Ca3Lu4O9 (R3)

The starting structure is a guess, made by putting other elements into another crystal's structure, and relaxing or resizing it with learned potentials.

Structure relaxed by HSE06 in our DFT code. Relaxed separately: the machine-learned potential SevenNet-l3i5, r2SCAN+D3(BJ) (our DFT code) and PBEsol (our DFT code).

Computing times, on virtual CPUs of a shared Intel Xeon server
Method | k-points | One run
HSE06 (our DFT code) | 5×5×5 | 3 min on 6 CPUs
HSE06 (VASP) | 2×2×2 | not given
PBEsol (our DFT code) | 5×5×5 | 1.8 min on 2 CPUs
r2SCAN (our DFT code) | 5×5×5 | 2.7 min on 2 CPUs
MS1 (VASP) | 5×5×5 | not given
r2SCAN+D3(BJ) (our DFT code) | 5×5×5 | 95 s on 1 CPU
DD-RSH-CAM+SOC (our DFT code) | 3×3×3 | 15 min on 6 CPUs
SevenNet-l3i5 | n/a | under 1 s on 1 CPU
One run is the wall time to compute the 16-atom cell from scratch, at fixed geometry with those k-points, plus any analysis of its bands, orbitals and charges, which differs between methods. One run of DD-RSH-CAM+SOC (our DFT code) leaves out the run for its permittivity. Semilocal runs correct the energies, forces and stresses of HSE06 (VASP) for a coarse k-mesh, and a single run's time leaves them out.

data_Ca3Lu4O9
_symmetry_space_group_name_H-M 'R3'
_symmetry_Int_Tables_number 146
_cell_length_a 5.717
_cell_length_b 5.717
_cell_length_c 24.577
_cell_angle_alpha 90
_cell_angle_beta 90
_cell_angle_gamma 120
loop_
_atom_site_label
_atom_site_fract_x
_atom_site_fract_y
_atom_site_fract_z
O1 0.3095 0.3593 0.2955
O2 0.0461 0.3216 0.1865
O3 0.3417 0.2854 0.0801
Ca1 0 0 0.9984
Ca2 0 0 0.8239
Ca3 0 0 0.4375
Lu1 0 0 0.6937
Lu2 0 0 0.5682
Lu3 0 0 0.2558
Lu4 0 0 0.1287

Ca has 6 O at 2.28 to 2.73 Å; Lu has 6 O at 2.16 to 2.42 Å.

Formation energy (eV/atom): HSE06 gives −3.339, SevenNet-l3i5 gives −3.342, r2SCAN+D3(BJ) gives −3.578, PBEsol gives −3.309
Mean static permittivity: r2SCAN+D3(BJ) gives 15.5, PBEsol gives 17.3
Bulk modulus (GPa): SevenNet-l3i5 gives 124, PBEsol gives 131
Long-wavelength refractive index: r2SCAN+D3(BJ) gives 1.93, PBEsol gives 2.01
Shear modulus (GPa): SevenNet-l3i5 gives 53, PBEsol gives 52

At 0 K, PBEsol finds no imaginary vibration at the zone centre.